Relaxed surfaces of Ca2Mg3Ag9 (C222)

Miller indices refer to the conventional cell with roughly a = 5.5 Å, b = 10.1 Å, c = 10.1 Å. A slab's termination, or an adsorbate's site, needn't be the most stable one. Unless it was free, the lattice is the bulk crystal's, which may come from another functional.

A (001) slab (9 Ag, 2 Ca and 3 Mg atoms), relaxed in r2SCAN with the first 7 atoms held:
14
Lattice="5.5235 0 0 2.7617 5.0302 0 0 0 23.142" pbc="T T F"
Ag 1.381 2.515 6.344
Mg 2.762 0 6.841
Ag 0 0 6.943
Ag 4.143 2.515 7.214
Ag 4.143 0.546 9.337
Ca 1.381 2.515 9.317
Ag 4.142 4.485 9.337
Ag 4.143 2.515 11.332
Mg 0 0 11.842
Mg 2.762 0 11.811
Ag 1.381 2.515 12.423
Ca 4.143 2.515 14.327
Ag 1.384 0.528 14.368
Ag 6.902 4.503 14.368

A (001) slab (9 Ag, 2 Ca and 3 Mg atoms), relaxed in r2SCAN with the first 7 atoms held:
14
Lattice="5.5235 0 0 2.7617 5.0302 0 0 0 23.142" pbc="T T F"
Ag 1.38 0.537 6.281
Ca 4.143 2.515 6.332
Ag 6.905 4.493 6.281
Ag 1.381 2.515 8.252
Mg 0 0 8.792
Mg 2.762 0 8.792
Ag 4.143 2.515 9.333
Ag 4.107 0.622 11.321
Ag 4.178 4.408 11.321
Ca 1.381 2.515 11.376
Ag 4.143 2.515 13.483
Ag 0 0 13.676
Mg 2.762 0 13.825
Ag 1.381 2.515 14.346

A (001) slab with H2O added as an adsorbate (27 Ag, 6 Ca, 2 H, 9 Mg and 1 O atoms), relaxed in r2SCAN with the first 21 atoms held:
45
Lattice="8.2852 5.0302 0 -8.2852 5.0302 0 0 0 23.142" pbc="T T F"
Ag -4.143 2.515 6.344
Ag 1.381 2.515 6.344
Ag -1.381 7.545 6.344
Mg -5.523 5.03 6.841
Mg 0 5.03 6.841
Mg 5.523 5.03 6.841
Ag 0 0 6.943
Ag -2.762 5.03 6.943
Ag 2.762 5.03 6.943
Ag -1.381 2.515 7.214
Ag 4.143 2.515 7.214
Ag 1.381 7.545 7.214
Ca -4.143 2.515 9.317
Ca 1.381 2.515 9.317
Ag -6.905 4.485 9.337
Ag -1.381 4.485 9.337
Ag 4.142 4.485 9.337
Ag -4.142 5.576 9.337
Ag 1.381 5.576 9.337
Ag 6.905 5.576 9.337
Ca -1.381 7.545 9.317
Ag -1.376 2.515 11.341
Ag -4.14 7.545 11.329
Ag 1.376 7.545 11.321
Mg -5.523 5.029 11.8
Mg -2.762 5.022 11.85
Mg 0.001 5.025 11.824
Mg 2.762 5.031 11.83
Mg 5.524 5.036 11.818
Mg 0.001 0.005 11.857
Ag -4.141 2.515 12.444
Ag 1.391 2.514 12.444
Ag -1.384 7.545 12.422
Ca 1.378 7.546 14.341
Ca -1.327 2.514 14.44
Ca 4.138 2.514 14.36
Ag -4.163 4.529 14.362
Ag 1.388 4.522 14.366
Ag 6.891 4.491 14.366
Ag -6.893 5.539 14.369
Ag 4.129 5.529 14.361
Ag -1.386 5.569 14.365
O -2.282 2.518 16.613
H -2.87 1.747 16.656
H -2.87 3.29 16.651

A (001) slab with H2O added as an adsorbate (27 Ag, 6 Ca, 2 H, 9 Mg and 1 O atoms), relaxed in r2SCAN with the first 21 atoms held:
45
Lattice="8.2852 5.0302 0 -8.2852 5.0302 0 0 0 23.142" pbc="T T F"
Ca -1.381 2.515 6.332
Ca 4.143 2.515 6.332
Ag -4.142 4.493 6.281
Ag 1.382 4.493 6.281
Ag 6.905 4.493 6.281
Ag -6.905 5.567 6.281
Ag -1.382 5.567 6.281
Ag 4.142 5.567 6.281
Ca 1.381 7.545 6.332
Ag -4.143 2.515 8.252
Ag 1.381 2.515 8.252
Ag -1.381 7.545 8.252
Mg 0 0 8.792
Mg -5.523 5.03 8.792
Mg -2.762 5.03 8.792
Mg 0 5.03 8.792
Mg 2.762 5.03 8.792
Mg 5.523 5.03 8.792
Ag -1.381 2.515 9.333
Ag 4.143 2.515 9.333
Ag 1.381 7.545 9.333
Ag -6.849 4.404 11.303
Ag -1.354 4.415 11.309
Ag 4.197 4.397 11.347
Ag -4.171 5.66 11.321
Ag 1.338 5.655 11.312
Ag 6.84 5.661 11.342
Ca 1.375 2.512 11.378
Ca 4.147 7.533 11.365
Ca -1.381 7.563 11.371
Ag -1.389 2.522 13.454
Ag -4.134 7.549 13.482
Ag 1.373 7.544 13.467
Ag 0.01 10.052 13.634
Ag -2.764 5.024 13.684
Ag 2.763 5.037 13.659
Mg 0.007 5.009 13.825
Mg -5.529 5.052 13.83
Mg 5.517 5.021 14.048
Ag 1.372 2.51 14.337
Ag -4.177 2.559 14.297
Ag -1.363 7.491 14.306
O 5.967 5.324 16.121
H 6.106 6.277 16.229
H 6.835 4.925 16.285

A (001) slab with NH3 added as an adsorbate (27 Ag, 6 Ca, 3 H, 9 Mg and 1 N atoms), relaxed in r2SCAN with the first 21 atoms held:
46
Lattice="8.2852 5.0302 0 -8.2852 5.0302 0 0 0 23.142" pbc="T T F"
Ag -4.143 2.515 6.344
Ag 1.381 2.515 6.344
Ag -1.381 7.545 6.344
Mg -5.523 5.03 6.841
Mg 0 5.03 6.841
Mg 5.523 5.03 6.841
Ag 0 0 6.943
Ag -2.762 5.03 6.943
Ag 2.762 5.03 6.943
Ag -1.381 2.515 7.214
Ag 4.143 2.515 7.214
Ag 1.381 7.545 7.214
Ca -4.143 2.515 9.317
Ca 1.381 2.515 9.317
Ag -6.905 4.485 9.337
Ag -1.381 4.485 9.337
Ag 4.142 4.485 9.337
Ag -4.142 5.576 9.337
Ag 1.381 5.576 9.337
Ag 6.905 5.576 9.337
Ca -1.381 7.545 9.317
Ag -1.384 2.515 11.321
Ag 4.141 2.515 11.332
Ag 1.381 7.545 11.321
Mg -0.001 0 11.838
Mg -5.525 5.036 11.823
Mg -0.001 5.03 11.806
Mg 5.523 5.024 11.822
Mg -2.762 5.037 11.855
Mg 2.759 5.023 11.856
Ag 1.375 2.515 12.448
Ag -1.378 7.544 12.449
Ag 4.141 7.545 12.418
Ca -1.381 2.515 14.338
Ca 1.377 7.544 14.339
Ca 4.141 2.513 14.416
Ag -4.148 4.48 14.373
Ag 1.368 4.517 14.378
Ag 6.909 4.521 14.376
Ag -6.911 5.541 14.376
Ag -1.371 5.54 14.378
Ag 4.146 5.578 14.372
N 4.142 2.544 16.88
H 4.635 3.36 17.23
H 3.199 2.578 17.255
H -3.693 6.75 17.266

A (001) slab with NH3 added as an adsorbate (27 Ag, 6 Ca, 3 H, 9 Mg and 1 N atoms), relaxed in r2SCAN with the first 21 atoms held:
46
Lattice="8.2852 5.0302 0 -8.2852 5.0302 0 0 0 23.142" pbc="T T F"
Ca -1.381 2.515 6.332
Ca 4.143 2.515 6.332
Ag -4.142 4.493 6.281
Ag 1.382 4.493 6.281
Ag 6.905 4.493 6.281
Ag -6.905 5.567 6.281
Ag -1.382 5.567 6.281
Ag 4.142 5.567 6.281
Ca 1.381 7.545 6.332
Ag -4.143 2.515 8.252
Ag 1.381 2.515 8.252
Ag -1.381 7.545 8.252
Mg 0 0 8.792
Mg -5.523 5.03 8.792
Mg -2.762 5.03 8.792
Mg 0 5.03 8.792
Mg 2.762 5.03 8.792
Mg 5.523 5.03 8.792
Ag -1.381 2.515 9.333
Ag 4.143 2.515 9.333
Ag 1.381 7.545 9.333
Ag -6.876 4.406 11.319
Ag -1.319 4.398 11.349
Ag 4.193 4.406 11.309
Ag -4.19 5.655 11.31
Ag 1.32 5.664 11.35
Ag 6.878 5.656 11.319
Ca -4.142 2.516 11.38
Ca 1.38 2.532 11.366
Ca -1.379 7.53 11.365
Ag -1.369 2.518 13.475
Ag 4.147 2.517 13.468
Ag 1.374 7.546 13.476
Ag 2.765 5.024 13.649
Ag 0.003 0.005 13.689
Ag -2.76 5.041 13.651
Mg -5.514 5.009 13.827
Mg 5.518 5.055 13.828
Mg 0 5.033 14.085
Ag -4.14 2.517 14.34
Ag 1.415 2.464 14.293
Ag -1.405 7.605 14.293
N 0.017 5.02 16.29
H 0.906 5.364 16.642
H -0.114 4.081 16.654
H -0.716 5.604 16.682

A (010) slab (18 Ag, 4 Ca and 6 Mg atoms), relaxed in r2SCAN with the first 14 atoms held:
28
Lattice="5.5235 0 0 0 10.0767 0 0 0 23.1108" pbc="T T F"
Ag 4.104 2.504 6.341
Ag 1.42 7.573 6.341
Mg 0 5.038 6.82
Mg 0 0 6.879
Mg 2.762 0 6.892
Ag 2.762 5.038 6.948
Ag 1.356 2.514 7.21
Ag 4.168 7.563 7.21
Ag 1.381 0.54 9.321
Ca 4.143 2.532 9.321
Ag 1.381 4.487 9.321
Ag 4.143 5.59 9.321
Ca 1.381 7.544 9.321
Ag 4.143 9.536 9.321
Ag 1.386 2.511 11.295
Ag 4.138 7.566 11.295
Mg 0 0 11.817
Mg 2.762 0 11.813
Ag 0 5.038 11.803
Mg 2.762 5.038 11.826
Ag 4.146 2.506 12.409
Ag 1.378 7.571 12.409
Ag 4.14 0.521 14.344
Ca 1.377 2.537 14.276
Ag 4.127 4.496 14.346
Ag 1.397 5.581 14.346
Ca 4.146 7.54 14.276
Ag 1.384 9.555 14.344

A (010) slab (18 Ag, 4 Ca and 6 Mg atoms), relaxed in r2SCAN with the first 14 atoms held:
28
Lattice="5.5235 0 0 0 10.0767 0 0 0 23.1108" pbc="T T F"
Ag 4.14 0.533 6.27
Ca 1.372 2.537 6.341
Ag 4.121 4.486 6.26
Ag 1.403 5.591 6.26
Ca 4.152 7.54 6.341
Ag 1.383 9.544 6.27
Ag 4.143 2.513 8.23
Ag 1.381 7.564 8.23
Mg 0 0 8.775
Mg 2.762 0 8.775
Ag 0 5.038 8.775
Mg 2.762 5.038 8.775
Ag 1.381 2.513 9.321
Ag 4.143 7.564 9.321
Ag 1.372 0.604 11.301
Ca 4.12 2.541 11.327
Ag 1.339 4.409 11.295
Ag 4.184 5.668 11.295
Ca 1.403 7.536 11.327
Ag 4.151 9.473 11.301
Ag 1.349 2.512 13.444
Ag 4.174 7.565 13.444
Ag 2.762 5.038 13.628
Mg 0 0 13.744
Mg 2.762 0 13.714
Mg 0 5.038 13.813
Ag 4.099 2.503 14.298
Ag 1.424 7.573 14.298

A (010) slab with H2O added as an adsorbate (36 Ag, 8 Ca, 2 H, 12 Mg and 1 O atoms), relaxed in r2SCAN with the first 28 atoms held:
59
Lattice="-11.047 0 0 -5.5235 -10.0767 0 0 0 23.1108" pbc="T T F"
Ag -12.467 -7.573 6.341
Ag -6.943 -7.573 6.341
Ag -9.627 -2.504 6.341
Ag -4.104 -2.504 6.341
Mg -11.047 -5.038 6.82
Mg -5.523 -5.038 6.82
Ag -8.285 -5.038 6.948
Ag -2.762 -5.038 6.948
Mg -8.285 0 6.892
Mg -5.523 0 6.879
Mg -2.762 0 6.892
Mg 0 0 6.879
Ag -9.691 -7.563 7.21
Ag -4.168 -7.563 7.21
Ag -12.403 -2.514 7.21
Ag -6.879 -2.514 7.21
Ag -15.19 -9.536 9.321
Ag -9.666 -9.536 9.321
Ca -12.428 -7.544 9.321
Ca -6.904 -7.544 9.321
Ag -9.666 -5.59 9.321
Ag -4.143 -5.59 9.321
Ag -12.428 -4.487 9.321
Ag -6.904 -4.487 9.321
Ca -9.666 -2.532 9.321
Ca -4.143 -2.532 9.321
Ag -6.904 -0.54 9.321
Ag -1.381 -0.54 9.321
Ag -15.186 -7.562 11.302
Ag -9.662 -7.563 11.3
Ag -6.907 -2.513 11.298
Ag -1.385 -2.512 11.321
Mg -5.524 -10.075 11.812
Ag -11.047 -5.038 11.802
Mg -8.285 -5.037 11.819
Ag -5.524 -5.034 11.789
Mg -2.761 -5.035 11.821
Mg -8.285 0 11.8
Mg -5.525 -0.001 11.797
Mg -2.762 0 11.806
Ag -12.429 -7.575 12.397
Ag -6.906 -7.559 12.395
Ag -9.66 -2.507 12.402
Ag -4.137 -2.506 12.413
Ag -12.434 -9.553 14.337
Ag -6.92 -9.529 14.327
Ca -4.152 -7.555 14.285
Ca -9.679 -7.546 14.282
Ag -12.465 -5.594 14.325
Ag -6.926 -5.585 14.343
Ag -9.638 -4.506 14.325
Ag -4.164 -4.526 14.325
Ca -6.903 -2.527 14.275
Ag -9.654 -0.51 14.324
Ag -4.166 -0.495 14.323
Ca -12.366 -2.52 14.367
H -2.888 -3.283 16.526
O -2.272 -2.529 16.541
H -2.838 -1.743 16.604

A (010) slab with H2O added as an adsorbate (36 Ag, 8 Ca, 2 H, 12 Mg and 1 O atoms), relaxed in r2SCAN with the first 28 atoms held:
59
Lattice="-11.047 0 0 -5.5235 -10.0767 0 0 0 23.1108" pbc="T T F"
Ag -12.43 -9.544 6.27
Ag -6.907 -9.544 6.27
Ca -9.675 -7.54 6.341
Ca -4.152 -7.54 6.341
Ag -12.45 -5.591 6.26
Ag -6.926 -5.591 6.26
Ag -9.644 -4.486 6.26
Ag -4.121 -4.486 6.26
Ca -12.419 -2.537 6.341
Ca -6.895 -2.537 6.341
Ag -9.664 -0.533 6.27
Ag -4.14 -0.533 6.27
Ag -12.428 -7.564 8.23
Ag -6.904 -7.564 8.23
Ag -9.666 -2.513 8.23
Ag -4.143 -2.513 8.23
Ag -11.047 -5.038 8.775
Mg -8.285 -5.038 8.775
Ag -5.523 -5.038 8.775
Mg -2.762 -5.038 8.775
Mg -8.285 0 8.775
Mg -5.523 0 8.775
Mg -2.762 0 8.775
Mg 0 0 8.775
Ag -15.19 -7.564 9.321
Ag -9.666 -7.564 9.321
Ag -6.904 -2.513 9.321
Ag -1.381 -2.513 9.321
Ag -15.2 -9.474 11.289
Ag -9.674 -9.475 11.29
Ca -12.45 -7.53 11.317
Ca -6.938 -7.537 11.329
Ag -9.732 -5.677 11.318
Ag -4.203 -5.676 11.279
Ag -12.354 -4.398 11.315
Ag -6.854 -4.404 11.287
Ca -9.644 -2.545 11.314
Ca -4.108 -2.539 11.326
Ag -6.894 -0.599 11.286
Ag -1.37 -0.59 11.281
Ag -9.717 -7.568 13.436
Ag -4.193 -7.565 13.434
Ag -12.382 -2.494 13.413
Ag -6.848 -2.51 13.426
Ag -8.29 -5.024 13.603
Ag -2.776 -5.046 13.579
Mg -13.807 -10.074 13.682
Mg -5.526 -10.067 13.731
Mg -5.516 -0.015 13.726
Mg -2.762 0 13.703
Mg -5.526 -5.037 13.812
Mg -11.042 -5.048 14.016
Ag -12.5 -7.614 14.257
Ag -6.968 -7.564 14.281
Ag -9.585 -2.461 14.252
Ag -4.073 -2.517 14.294
O -11.487 -4.732 16.08
H -12.385 -5.068 16.233
H -11.555 -3.772 16.201

A (010) slab with NH3 added as an adsorbate (36 Ag, 8 Ca, 3 H, 12 Mg and 1 N atoms), relaxed in r2SCAN with the first 28 atoms held:
60
Lattice="-11.047 0 0 -5.5235 -10.0767 0 0 0 23.1108" pbc="T T F"
Ag -12.467 -7.573 6.341
Ag -6.943 -7.573 6.341
Ag -9.627 -2.504 6.341
Ag -4.104 -2.504 6.341
Mg -11.047 -5.038 6.82
Mg -5.523 -5.038 6.82
Ag -8.285 -5.038 6.948
Ag -2.762 -5.038 6.948
Mg -8.285 0 6.892
Mg -5.523 0 6.879
Mg -2.762 0 6.892
Mg 0 0 6.879
Ag -9.691 -7.563 7.21
Ag -4.168 -7.563 7.21
Ag -12.403 -2.514 7.21
Ag -6.879 -2.514 7.21
Ag -15.19 -9.536 9.321
Ag -9.666 -9.536 9.321
Ca -12.428 -7.544 9.321
Ca -6.904 -7.544 9.321
Ag -9.666 -5.59 9.321
Ag -4.143 -5.59 9.321
Ag -12.428 -4.487 9.321
Ag -6.904 -4.487 9.321
Ca -9.666 -2.532 9.321
Ca -4.143 -2.532 9.321
Ag -6.904 -0.54 9.321
Ag -1.381 -0.54 9.321
Ag -15.186 -7.565 11.312
Ag -9.66 -7.564 11.295
Ag -6.911 -2.514 11.297
Ag -1.388 -2.515 11.297
Mg -11.048 -10.074 11.805
Mg -8.286 -10.075 11.8
Ag -11.047 -5.044 11.799
Mg -8.286 -5.042 11.82
Ag -5.525 -5.04 11.802
Mg -2.763 -5.041 11.824
Mg -8.287 0 11.808
Mg -0.001 -0.001 11.812
Ag -12.428 -7.571 12.409
Ag -6.904 -7.571 12.409
Ag -9.668 -2.521 12.391
Ag -4.145 -2.5 12.394
Ag -12.423 -9.565 14.336
Ag -6.922 -9.569 14.332
Ca -4.149 -7.557 14.349
Ca -9.676 -7.55 14.266
Ag -12.436 -5.573 14.339
Ag -6.935 -5.571 14.334
Ag -9.651 -4.49 14.347
Ag -4.122 -4.472 14.332
Ca -12.423 -2.531 14.271
Ca -6.897 -2.528 14.27
Ag -9.664 -0.561 14.333
Ag -4.143 -0.527 14.341
N -4.274 -7.548 16.811
H -5.229 -7.413 17.129
H -14.993 -8.423 17.207
H -14.764 -6.799 17.21

A (010) slab with NH3 added as an adsorbate (36 Ag, 8 Ca, 3 H, 12 Mg and 1 N atoms), relaxed in r2SCAN with the first 28 atoms held:
60
Lattice="-11.047 0 0 -5.5235 -10.0767 0 0 0 23.1108" pbc="T T F"
Ag -12.43 -9.544 6.27
Ag -6.907 -9.544 6.27
Ca -9.675 -7.54 6.341
Ca -4.152 -7.54 6.341
Ag -12.45 -5.591 6.26
Ag -6.926 -5.591 6.26
Ag -9.644 -4.486 6.26
Ag -4.121 -4.486 6.26
Ca -12.419 -2.537 6.341
Ca -6.895 -2.537 6.341
Ag -9.664 -0.533 6.27
Ag -4.14 -0.533 6.27
Ag -12.428 -7.564 8.23
Ag -6.904 -7.564 8.23
Ag -9.666 -2.513 8.23
Ag -4.143 -2.513 8.23
Ag -11.047 -5.038 8.775
Mg -8.285 -5.038 8.775
Ag -5.523 -5.038 8.775
Mg -2.762 -5.038 8.775
Mg -8.285 0 8.775
Mg -5.523 0 8.775
Mg -2.762 0 8.775
Mg 0 0 8.775
Ag -15.19 -7.564 9.321
Ag -9.666 -7.564 9.321
Ag -6.904 -2.513 9.321
Ag -1.381 -2.513 9.321
Ag -15.198 -9.48 11.29
Ag -9.674 -9.476 11.291
Ca -12.46 -7.537 11.325
Ca -6.925 -7.531 11.307
Ag -9.721 -5.674 11.285
Ag -4.213 -5.677 11.322
Ag -12.372 -4.404 11.285
Ag -6.831 -4.4 11.322
Ca -9.632 -2.54 11.325
Ca -4.12 -2.546 11.306
Ag -6.893 -0.597 11.29
Ag -1.371 -0.601 11.291
Ag -9.715 -7.565 13.432
Ag -4.189 -7.574 13.429
Ag -12.373 -2.513 13.43
Ag -6.853 -2.504 13.431
Ag -8.286 -5.048 13.594
Ag -2.758 -5.03 13.596
Mg -11.048 -10.063 13.731
Mg -11.042 -0.016 13.73
Mg -8.283 0 13.705
Mg -2.76 -0.001 13.687
Mg -11.045 -5.039 13.809
Mg -5.522 -5.036 14.046
Ag -6.978 -7.622 14.245
Ag -4.062 -2.458 14.245
Ag -12.49 -7.563 14.288
Ag -9.6 -2.515 14.288
N -5.523 -5.068 16.244
H -4.815 -5.707 16.592
H -6.42 -5.376 16.61
H -5.331 -4.153 16.641
